Relaxed structures from a DFT study of a neutral P atom on Si's site in clean Si(001)-2×1, with its top two layers of Ge

They can include metastable forms and reference structures, such as a clean host or a free molecule. Learned potentials proposed many of the starting structures, and made any amorphous part.

A slab (Ge32H32PSi191, net moment 1 μB), relaxed in r2SCAN+rVV10 with the first 64 atoms held:
256
Lattice="15.3748 0 0 0 15.3748 0 0 0 32.5" pbc="T T F"
H 1.133 1.922 6
H 2.711 1.922 6
H 4.977 1.922 6
H 6.554 1.922 6
H 8.82 1.922 6
H 10.398 1.922 6
H 12.664 1.922 6
H 14.242 1.922 6
H 1.133 5.766 6
H 2.711 5.766 6
H 4.977 5.766 6
H 6.554 5.766 6
H 8.82 5.766 6
H 10.398 5.766 6
H 12.664 5.766 6
H 14.242 5.766 6
H 1.133 9.609 6
H 2.711 9.609 6
H 4.977 9.609 6
H 6.554 9.609 6
H 8.82 9.609 6
H 10.398 9.609 6
H 12.664 9.609 6
H 14.242 9.609 6
H 1.133 13.453 6
H 2.711 13.453 6
H 4.977 13.453 6
H 6.554 13.453 6
H 8.82 13.453 6
H 10.398 13.453 6
H 12.664 13.453 6
H 14.242 13.453 6
Si 0 1.922 6.968
Si 3.844 1.922 6.968
Si 7.687 1.922 6.968
Si 11.531 1.922 6.968
Si 0 5.766 6.968
Si 3.844 5.766 6.968
Si 7.687 5.766 6.968
Si 11.531 5.766 6.968
Si 0 9.609 6.968
Si 3.844 9.609 6.968
Si 7.687 9.609 6.968
Si 11.531 9.609 6.968
Si 0 13.453 6.968
Si 3.844 13.453 6.968
Si 7.687 13.453 6.968
Si 11.531 13.453 6.968
Si 0 0 8.327
Si 3.844 0 8.327
Si 7.687 0 8.327
Si 11.531 0 8.327
Si 0 3.844 8.327
Si 3.844 3.844 8.327
Si 7.687 3.844 8.327
Si 11.531 3.844 8.327
Si 0 7.687 8.327
Si 3.844 7.687 8.327
Si 7.687 7.687 8.327
Si 11.531 7.687 8.327
Si 0 11.531 8.327
Si 3.844 11.531 8.327
Si 7.687 11.531 8.327
Si 11.531 11.531 8.327
Si 1.922 0 9.685
Si 5.766 0 9.686
Si 9.609 0 9.682
Si 13.453 0 9.686
Si 1.922 3.844 9.683
Si 5.765 3.844 9.686
Si 9.609 3.843 9.681
Si 13.453 3.844 9.686
Si 1.922 7.687 9.683
Si 5.766 7.687 9.686
Si 9.609 7.687 9.681
Si 13.453 7.687 9.686
Si 1.922 11.531 9.683
Si 5.765 11.531 9.686
Si 9.609 11.531 9.681
Si 13.453 11.531 9.686
Si 1.922 1.924 11.042
Si 5.765 1.922 11.046
Si 9.609 1.922 11.038
Si 13.454 1.922 11.046
Si 1.922 5.766 11.039
Si 5.765 5.766 11.046
Si 9.609 5.766 11.037
Si 13.453 5.766 11.046
Si 1.922 9.609 11.039
Si 5.765 9.609 11.046
Si 9.609 9.609 11.037
Si 13.453 9.609 11.046
Si 1.922 13.451 11.042
Si 5.765 13.453 11.046
Si 9.609 13.453 11.038
Si 13.453 13.453 11.046
Si 0.003 1.924 12.404
Si 3.841 1.923 12.403
Si 7.692 1.921 12.4
Si 11.527 1.921 12.4
Si 0.004 5.765 12.402
Si 3.839 5.766 12.402
Si 7.693 5.764 12.399
Si 11.526 5.765 12.4
Si 0.004 9.609 12.402
Si 3.84 9.609 12.402
Si 7.693 9.61 12.399
Si 11.526 9.61 12.399
Si 0.003 13.45 12.404
Si 3.84 13.452 12.404
Si 7.692 13.453 12.4
Si 11.527 13.454 12.4
Si 0.007 0 13.759
Si 3.835 0 13.761
Si 7.693 0 13.759
Si 11.522 0 13.76
Si 0.006 3.847 13.765
Si 3.841 3.846 13.763
Si 7.697 3.843 13.758
Si 11.527 3.844 13.758
Si 0.005 7.687 13.76
Si 3.834 7.688 13.761
Si 7.692 7.687 13.756
Si 11.522 7.688 13.757
Si 0.006 11.527 13.765
Si 3.841 11.529 13.763
Si 7.697 11.531 13.758
Si 11.527 11.532 13.758
Si 1.92 0 15.134
Si 5.765 0 15.103
Si 9.607 0 15.134
Si 13.452 0 15.101
Si 1.925 3.843 15.134
Si 5.773 3.845 15.107
Si 9.613 3.837 15.13
Si 13.449 3.847 15.11
Si 1.919 7.687 15.135
Si 5.765 7.688 15.102
Si 9.606 7.687 15.13
Si 13.448 7.687 15.103
Si 1.925 11.532 15.134
Si 5.772 11.53 15.107
Si 9.613 11.538 15.13
Si 13.449 11.527 15.11
Si 1.924 1.922 16.5
Si 5.768 1.922 16.457
Si 9.611 1.92 16.502
Si 13.456 1.921 16.455
Si 1.921 5.764 16.499
Si 5.767 5.771 16.46
Si 9.608 5.762 16.49
Si 13.448 5.774 16.464
Si 1.92 9.611 16.498
Si 5.767 9.604 16.46
Si 9.608 9.613 16.49
Si 13.448 9.601 16.464
Si 1.924 13.453 16.5
Si 5.768 13.453 16.456
Si 9.611 13.455 16.502
Si 13.456 13.454 16.455
Si 3.869 1.919 17.836
Si 7.667 1.919 17.838
Si 11.558 1.914 17.835
Si 15.354 1.923 17.836
Si 7.675 5.75 17.839
Si 3.866 5.764 17.835
Si 11.538 5.758 17.843
Si 15.351 5.76 17.837
Si 3.865 9.611 17.835
Si 7.675 9.625 17.838
Si 11.538 9.616 17.843
Si 15.35 9.615 17.837
Si 3.87 13.456 17.835
Si 7.666 13.455 17.837
Si 11.558 13.461 17.835
Si 15.354 13.452 17.836
Si 3.898 0 19.199
Si 7.674 0 19.196
Si 11.586 0 19.206
Si 15.357 0 19.191
Si 3.87 3.842 19.19
Si 7.641 3.835 19.208
Si 11.561 3.834 19.193
Si 15.329 3.841 19.201
Si 3.892 7.688 19.188
Si 7.665 7.688 19.179
Si 11.555 7.687 19.207
Si 15.339 7.687 19.181
Si 3.869 11.534 19.19
Si 7.641 11.54 19.208
Si 11.562 11.541 19.192
Si 15.329 11.535 19.201
Si 1.938 0 20.479
Si 9.63 0 20.488
Si 1.916 3.843 20.48
Si 9.607 3.848 20.479
Si 1.926 7.688 20.479
P 9.595 7.686 20.458
Si 1.915 11.533 20.48
Si 9.607 11.526 20.478
Si 5.792 -0.001 20.627
Si 13.484 0 20.631
Si 5.743 3.839 20.631
Si 13.436 3.839 20.631
Si 5.786 7.688 20.629
Si 13.464 7.687 20.64
Si 5.743 11.535 20.631
Si 13.436 11.535 20.631
Si 1.929 1.922 21.811
Si 9.625 1.927 21.829
Si 1.924 5.766 21.811
Si 9.624 5.789 21.795
Si 1.924 9.61 21.809
Si 9.622 9.585 21.791
Si 9.624 13.447 21.829
Si 1.928 13.454 21.814
Si 5.771 1.916 22.01
Si 13.46 1.919 22.013
Si 5.754 5.768 21.999
Si 13.46 5.761 22.006
Si 5.755 9.607 21.999
Si 13.46 9.612 22.004
Si 5.769 13.458 22.011
Si 13.46 13.455 22.013
Ge 3.795 1.785 23.35
Ge 7.749 2.047 23.343
Ge 0.064 2.054 23.348
Ge 7.747 5.671 23.305
Ge 11.476 5.925 23.319
Ge 3.785 9.474 23.349
Ge 11.475 9.453 23.316
Ge 0.059 9.743 23.348
Ge 7.747 9.702 23.305
Ge 7.749 13.327 23.344
Ge 11.491 1.779 23.361
Ge 0.059 5.625 23.35
Ge 3.786 5.904 23.35
Ge 0.062 13.313 23.351
Ge 3.794 13.593 23.351
Ge 11.492 13.6 23.361
Ge 10.571 3.85 24.144
Ge 10.571 11.529 24.14
Ge 8.665 -0.001 24.196
Ge 2.883 3.842 24.192
Ge 0.968 7.684 24.189
Ge 8.678 7.686 24.205
Ge 2.88 11.536 24.19
Ge 0.976 15.371 24.189
Ge 3.339 0.002 25.039
Ge 11.021 0.002 25.05
Ge 0.517 3.839 25.037
Ge 8.224 3.876 24.963
Ge 3.333 7.689 25.039
Ge 11.043 7.69 25.044
Ge 0.515 11.527 25.038
Ge 8.226 11.497 24.963

A slab (Ge32H32PSi191, net moment 1 μB), relaxed in r2SCAN+rVV10 with the first 64 atoms held:
256
Lattice="15.3748 0 0 0 15.3748 0 0 0 32.5" pbc="T T F"
H 1.133 1.922 6
H 2.711 1.922 6
H 4.977 1.922 6
H 6.554 1.922 6
H 8.82 1.922 6
H 10.398 1.922 6
H 12.664 1.922 6
H 14.242 1.922 6
H 1.133 5.766 6
H 2.711 5.766 6
H 4.977 5.766 6
H 6.554 5.766 6
H 8.82 5.766 6
H 10.398 5.766 6
H 12.664 5.766 6
H 14.242 5.766 6
H 1.133 9.609 6
H 2.711 9.609 6
H 4.977 9.609 6
H 6.554 9.609 6
H 8.82 9.609 6
H 10.398 9.609 6
H 12.664 9.609 6
H 14.242 9.609 6
H 1.133 13.453 6
H 2.711 13.453 6
H 4.977 13.453 6
H 6.554 13.453 6
H 8.82 13.453 6
H 10.398 13.453 6
H 12.664 13.453 6
H 14.242 13.453 6
Si 0 1.922 6.968
Si 3.844 1.922 6.968
Si 7.687 1.922 6.968
Si 11.531 1.922 6.968
Si 0 5.766 6.968
Si 3.844 5.766 6.968
Si 7.687 5.766 6.968
Si 11.531 5.766 6.968
Si 0 9.609 6.968
Si 3.844 9.609 6.968
Si 7.687 9.609 6.968
Si 11.531 9.609 6.968
Si 0 13.453 6.968
Si 3.844 13.453 6.968
Si 7.687 13.453 6.968
Si 11.531 13.453 6.968
Si 0 0 8.327
Si 3.844 0 8.327
Si 7.687 0 8.327
Si 11.531 0 8.327
Si 0 3.844 8.327
Si 3.844 3.844 8.327
Si 7.687 3.844 8.327
Si 11.531 3.844 8.327
Si 0 7.687 8.327
Si 3.844 7.687 8.327
Si 7.687 7.687 8.327
Si 11.531 7.687 8.327
Si 0 11.531 8.327
Si 3.844 11.531 8.327
Si 7.687 11.531 8.327
Si 11.531 11.531 8.327
Si 1.922 0 9.685
Si 5.765 0 9.686
Si 9.609 0 9.682
Si 13.453 0 9.686
Si 1.922 3.844 9.682
Si 5.766 3.844 9.686
Si 9.609 3.843 9.681
Si 13.453 3.843 9.686
Si 1.922 7.687 9.683
Si 5.765 7.687 9.686
Si 9.609 7.687 9.681
Si 13.453 7.687 9.686
Si 1.922 11.531 9.683
Si 5.766 11.531 9.686
Si 9.609 11.531 9.681
Si 13.453 11.531 9.686
Si 1.922 1.924 11.042
Si 5.765 1.922 11.046
Si 9.609 1.922 11.038
Si 13.453 1.922 11.046
Si 1.922 5.766 11.039
Si 5.765 5.766 11.046
Si 9.609 5.766 11.037
Si 13.453 5.766 11.046
Si 1.922 9.609 11.039
Si 5.765 9.609 11.046
Si 9.609 9.609 11.037
Si 13.453 9.609 11.046
Si 1.922 13.451 11.042
Si 5.765 13.453 11.046
Si 9.609 13.453 11.038
Si 13.453 13.453 11.046
Si 0.003 1.923 12.403
Si 3.841 1.924 12.404
Si 7.692 1.921 12.4
Si 11.526 1.921 12.4
Si 0.004 5.765 12.402
Si 3.84 5.766 12.402
Si 7.692 5.765 12.399
Si 11.526 5.765 12.399
Si 0.004 9.609 12.402
Si 3.84 9.61 12.402
Si 7.692 9.61 12.399
Si 11.526 9.61 12.399
Si 0.003 13.451 12.404
Si 3.841 13.451 12.404
Si 7.692 13.453 12.4
Si 11.527 13.454 12.4
Si 0.008 0 13.761
Si 3.837 0 13.759
Si 7.696 0 13.76
Si 11.525 0 13.759
Si 0.003 3.846 13.763
Si 3.837 3.847 13.765
Si 7.692 3.843 13.758
Si 11.522 3.844 13.758
Si 0.01 7.687 13.761
Si 3.839 7.688 13.76
Si 7.697 7.687 13.757
Si 11.527 7.688 13.756
Si 0.003 11.528 13.763
Si 3.837 11.528 13.765
Si 7.692 11.531 13.758
Si 11.522 11.532 13.758
Si 1.924 0 15.135
Si 5.767 0 15.101
Si 9.612 0 15.134
Si 13.454 0 15.103
Si 1.919 3.843 15.134
Si 5.769 3.847 15.11
Si 9.606 3.837 15.13
Si 13.446 3.845 15.108
Si 1.925 7.687 15.135
Si 5.77 7.688 15.103
Si 9.613 7.687 15.13
Si 13.453 7.687 15.103
Si 1.919 11.532 15.134
Si 5.769 11.528 15.11
Si 9.606 11.538 15.13
Si 13.446 11.529 15.108
Si 1.92 1.922 16.5
Si 5.763 1.921 16.455
Si 9.607 1.92 16.502
Si 13.45 1.922 16.456
Si 1.923 5.764 16.498
Si 5.77 5.774 16.464
Si 9.61 5.762 16.49
Si 13.452 5.771 16.46
Si 1.923 9.61 16.499
Si 5.77 9.601 16.464
Si 9.61 9.613 16.49
Si 13.452 9.604 16.46
Si 1.92 13.453 16.5
Si 5.763 13.454 16.455
Si 9.607 13.455 16.501
Si 13.45 13.453 16.456
Si 3.865 1.923 17.836
Si 7.66 1.914 17.835
Si 11.552 1.919 17.837
Si 15.349 1.919 17.836
Si 11.543 5.749 17.839
Si 3.868 5.76 17.837
Si 7.681 5.758 17.843
Si 15.353 5.764 17.835
Si 3.868 9.615 17.837
Si 7.681 9.617 17.843
Si 11.543 9.625 17.839
Si 15.353 9.611 17.836
Si 3.865 13.452 17.836
Si 7.66 13.461 17.835
Si 11.552 13.455 17.837
Si 15.349 13.456 17.835
Si 3.861 0 19.191
Si 7.632 0 19.206
Si 11.545 0 19.196
Si 15.32 0 19.2
Si 3.891 3.841 19.201
Si 7.658 3.834 19.192
Si 11.578 3.835 19.208
Si 15.349 3.842 19.19
Si 3.879 7.687 19.182
Si 7.664 7.687 19.206
Si 11.553 7.687 19.179
Si 15.327 7.687 19.188
Si 3.891 11.534 19.201
Si 7.657 11.541 19.192
Si 11.578 11.539 19.208
Si 15.349 11.534 19.19
Si 1.906 0.001 20.48
Si 9.588 0 20.488
Si 1.929 3.844 20.48
Si 9.612 3.848 20.478
Si 1.917 7.688 20.48
P 9.623 7.687 20.458
Si 1.929 11.534 20.48
Si 9.612 11.527 20.477
Si 5.734 0 20.631
Si 13.426 0 20.627
Si 5.783 3.839 20.631
Si 13.476 3.839 20.632
Si 5.754 7.687 20.64
Si 13.432 7.688 20.63
Si 5.783 11.535 20.631
Si 13.476 11.536 20.632
Si 1.916 1.923 21.813
Si 9.594 1.927 21.828
Si 1.921 5.766 21.81
Si 9.596 5.788 21.792
Si 1.922 9.611 21.81
Si 9.596 9.586 21.792
Si 9.595 13.447 21.827
Si 1.917 13.455 21.812
Si 5.76 1.919 22.013
Si 13.449 1.917 22.012
Si 5.76 5.762 22.005
Si 13.464 5.768 22
Si 5.759 9.613 22.005
Si 13.465 9.607 22
Si 5.76 13.456 22.012
Si 13.449 13.459 22.011
Ge 0.05 1.781 23.35
Ge 11.47 2.048 23.343
Ge 3.781 2.058 23.349
Ge 11.471 5.673 23.305
Ge 0.059 5.901 23.35
Ge 7.744 5.922 23.318
Ge 7.744 9.45 23.317
Ge 0.059 9.469 23.35
Ge 3.786 9.747 23.35
Ge 11.471 9.703 23.305
Ge 11.47 13.328 23.343
Ge 0.051 13.589 23.35
Ge 7.728 1.776 23.36
Ge 3.787 5.626 23.35
Ge 3.783 13.315 23.351
Ge 7.729 13.597 23.36
Ge 8.646 3.847 24.142
Ge 8.647 11.525 24.14
Ge 2.869 -0.001 24.187
Ge 10.554 0.001 24.193
Ge 0.963 3.838 24.189
Ge 2.877 7.686 24.187
Ge 10.54 7.689 24.203
Ge 0.964 11.532 24.189
Ge 8.198 -0.001 25.049
Ge 3.328 3.843 25.038
Ge 10.991 3.878 24.96
Ge 0.513 7.685 25.038
Ge 8.175 7.687 25.044
Ge 3.328 11.531 25.038
Ge 10.992 11.499 24.96
Ge 0.507 15.373 25.037

A slab (Ge32H32PSi191, net moment 1 μB), relaxed in r2SCAN+rVV10 with the first 64 atoms held:
256
Lattice="15.3748 0 0 0 15.3748 0 0 0 32.5" pbc="T T F"
H 1.133 1.922 6
H 2.711 1.922 6
H 4.977 1.922 6
H 6.554 1.922 6
H 8.82 1.922 6
H 10.398 1.922 6
H 12.664 1.922 6
H 14.242 1.922 6
H 1.133 5.766 6
H 2.711 5.766 6
H 4.977 5.766 6
H 6.554 5.766 6
H 8.82 5.766 6
H 10.398 5.766 6
H 12.664 5.766 6
H 14.242 5.766 6
H 1.133 9.609 6
H 2.711 9.609 6
H 4.977 9.609 6
H 6.554 9.609 6
H 8.82 9.609 6
H 10.398 9.609 6
H 12.664 9.609 6
H 14.242 9.609 6
H 1.133 13.453 6
H 2.711 13.453 6
H 4.977 13.453 6
H 6.554 13.453 6
H 8.82 13.453 6
H 10.398 13.453 6
H 12.664 13.453 6
H 14.242 13.453 6
Si 0 1.922 6.968
Si 3.844 1.922 6.968
Si 7.687 1.922 6.968
Si 11.531 1.922 6.968
Si 0 5.766 6.968
Si 3.844 5.766 6.968
Si 7.687 5.766 6.968
Si 11.531 5.766 6.968
Si 0 9.609 6.968
Si 3.844 9.609 6.968
Si 7.687 9.609 6.968
Si 11.531 9.609 6.968
Si 0 13.453 6.968
Si 3.844 13.453 6.968
Si 7.687 13.453 6.968
Si 11.531 13.453 6.968
Si 0 0 8.327
Si 3.844 0 8.327
Si 7.687 0 8.327
Si 11.531 0 8.327
Si 0 3.844 8.327
Si 3.844 3.844 8.327
Si 7.687 3.844 8.327
Si 11.531 3.844 8.327
Si 0 7.687 8.327
Si 3.844 7.687 8.327
Si 7.687 7.687 8.327
Si 11.531 7.687 8.327
Si 0 11.531 8.327
Si 3.844 11.531 8.327
Si 7.687 11.531 8.327
Si 11.531 11.531 8.327
Si 1.923 0.002 9.684
Si 5.765 0 9.686
Si 9.61 0 9.681
Si 13.452 0.002 9.688
Si 1.922 3.844 9.682
Si 5.765 3.843 9.685
Si 9.609 3.843 9.68
Si 13.452 3.844 9.687
Si 1.922 7.687 9.682
Si 5.766 7.688 9.685
Si 9.609 7.688 9.68
Si 13.453 7.687 9.687
Si 1.923 11.529 9.684
Si 5.765 11.532 9.686
Si 9.609 11.531 9.681
Si 13.452 11.529 9.688
Si 1.924 1.926 11.043
Si 5.764 1.922 11.046
Si 9.61 1.922 11.037
Si 1.921 5.765 11.038
Si 5.764 5.765 11.044
Si 9.61 5.765 11.035
Si 13.453 5.765 11.047
Si 1.924 9.606 11.043
Si 5.764 9.609 11.045
Si 9.61 9.609 11.037
Si 1.921 13.453 11.037
Si 5.765 13.453 11.046
Si 9.61 13.453 11.037
Si 13.453 13.453 11.046
Si 13.45 1.925 11.051
Si 13.45 9.606 11.051
Si 0.005 1.922 12.402
Si 3.844 1.926 12.408
Si 7.693 1.916 12.396
Si 11.521 1.925 12.408
Si 0.005 5.765 12.401
Si 3.84 5.766 12.4
Si 7.693 5.765 12.395
Si 11.524 5.766 12.4
Si 0.005 9.609 12.402
Si 3.844 9.605 12.408
Si 7.692 9.615 12.396
Si 11.521 9.606 12.408
Si 0.005 13.453 12.4
Si 3.838 13.454 12.399
Si 7.693 13.453 12.398
Si 11.526 13.453 12.399
Si 7.698 3.842 13.75
Si 7.694 7.689 13.748
Si 0.006 -0.001 13.758
Si 3.832 0 13.76
Si 11.523 -0.001 13.76
Si 0.009 3.844 13.76
Si 3.84 3.853 13.769
Si 11.523 3.853 13.768
Si 0.006 7.686 13.758
Si 3.836 7.678 13.77
Si 11.52 7.679 13.768
Si 0.009 11.531 13.759
Si 3.835 11.532 13.758
Si 7.698 11.533 13.758
Si 11.527 11.532 13.759
Si 7.694 15.373 13.758
Si 1.918 -0.001 15.135
Si 13.452 -0.001 15.101
Si 1.924 3.842 15.137
Si 5.784 3.835 15.108
Si 9.597 3.833 15.141
Si 13.455 3.842 15.105
Si 1.917 7.69 15.137
Si 5.78 7.695 15.108
Si 9.59 7.698 15.14
Si 13.452 7.689 15.104
Si 1.924 11.532 15.135
Si 5.766 11.536 15.097
Si 9.613 11.536 15.131
Si 13.455 11.533 15.102
Si 5.764 15.37 15.098
Si 9.607 15.37 15.131
Si 13.445 5.766 16.449
Si 1.919 1.92 16.501
Si 5.76 1.913 16.455
Si 9.618 1.913 16.502
Si 13.456 1.919 16.454
Si 1.926 5.766 16.496
Si 5.774 5.764 16.462
Si 9.601 5.766 16.505
Si 1.918 9.612 16.501
Si 5.758 9.618 16.453
Si 9.616 9.618 16.501
Si 13.454 9.612 16.454
Si 1.92 13.453 16.501
Si 5.763 13.453 16.454
Si 9.611 13.453 16.503
Si 13.454 13.453 16.453
Si 3.864 1.915 17.837
Si 7.665 1.928 17.82
Si 11.562 1.914 17.839
Si 15.35 1.923 17.839
P 7.662 5.763 17.83
Si 15.348 5.763 17.84
Si 3.863 9.611 17.836
Si 7.662 9.607 17.817
Si 11.56 9.611 17.839
Si 15.349 9.614 17.839
Si 7.661 13.45 17.831
Si 3.866 13.455 17.835
Si 11.558 13.456 17.837
Si 15.349 13.45 17.836
Si 3.871 5.768 17.853
Si 11.551 5.769 17.855
Si 7.664 0.003 19.193
Si 3.863 3.838 19.189
Si 11.568 3.838 19.191
Si 15.327 3.844 19.201
Si 7.648 3.854 19.195
Si 3.882 7.693 19.202
Si 7.665 7.676 19.178
Si 11.586 7.694 19.205
Si 15.347 7.689 19.188
Si 3.866 11.534 19.19
Si 7.639 11.525 19.204
Si 11.559 11.535 19.191
Si 15.325 11.534 19.203
Si 3.89 15.372 19.203
Si 11.582 15.372 19.206
Si 15.349 15.373 19.19
Si 1.927 -0.001 20.481
Si 1.911 3.846 20.484
Si 9.616 3.864 20.476
Si 1.922 7.687 20.483
Si 9.619 7.665 20.472
Si 1.912 11.533 20.481
Si 9.602 11.532 20.477
Si 9.617 15.372 20.481
Si 5.787 -0.001 20.626
Si 13.478 -0.001 20.634
Si 13.438 3.845 20.636
Si 5.738 3.863 20.621
Si 5.78 7.667 20.619
Si 13.48 7.687 20.637
Si 5.742 11.531 20.625
Si 13.432 11.533 20.633
Si 1.919 1.922 21.806
Si 9.592 1.927 21.794
Si 1.921 5.767 21.814
Si 9.61 5.766 21.828
Si 1.915 9.611 21.807
Si 9.588 9.603 21.788
Si 1.923 13.453 21.814
Si 9.609 13.45 21.816
Si 5.777 1.926 21.992
Si 13.456 1.922 22.009
Si 5.765 5.766 22.02
Si 13.455 5.766 22.016
Si 5.774 9.604 21.993
Si 13.45 9.611 22.01
Si 5.768 13.452 22.006
Si 13.456 13.453 22.016
Ge 3.792 1.797 23.326
Ge 11.464 1.8 23.323
Ge 0.06 2.054 23.347
Ge 7.744 2.058 23.34
Ge 3.782 5.906 23.348
Ge 3.789 9.466 23.327
Ge 11.454 9.473 23.319
Ge 0.055 9.742 23.347
Ge 7.742 9.737 23.337
Ge 7.742 13.312 23.345
Ge 3.792 13.593 23.34
Ge 11.476 13.594 23.349
Ge 0.059 5.625 23.352
Ge 7.744 5.628 23.352
Ge 11.478 5.91 23.354
Ge 0.062 13.311 23.352
Ge 2.879 3.845 24.185
Ge 10.557 3.851 24.179
Ge 0.969 7.685 24.186
Ge 8.655 7.686 24.189
Ge 2.891 11.53 24.173
Ge 10.552 11.536 24.171
Ge 0.976 15.371 24.184
Ge 8.652 15.371 24.174
Ge 3.343 0.011 25.02
Ge 11.007 0.019 25.014
Ge 0.52 3.837 25.035
Ge 8.201 3.837 25.033
Ge 3.333 7.696 25.03
Ge 11.014 7.705 25.031
Ge 0.533 11.523 25.032
Ge 8.199 11.522 25.023
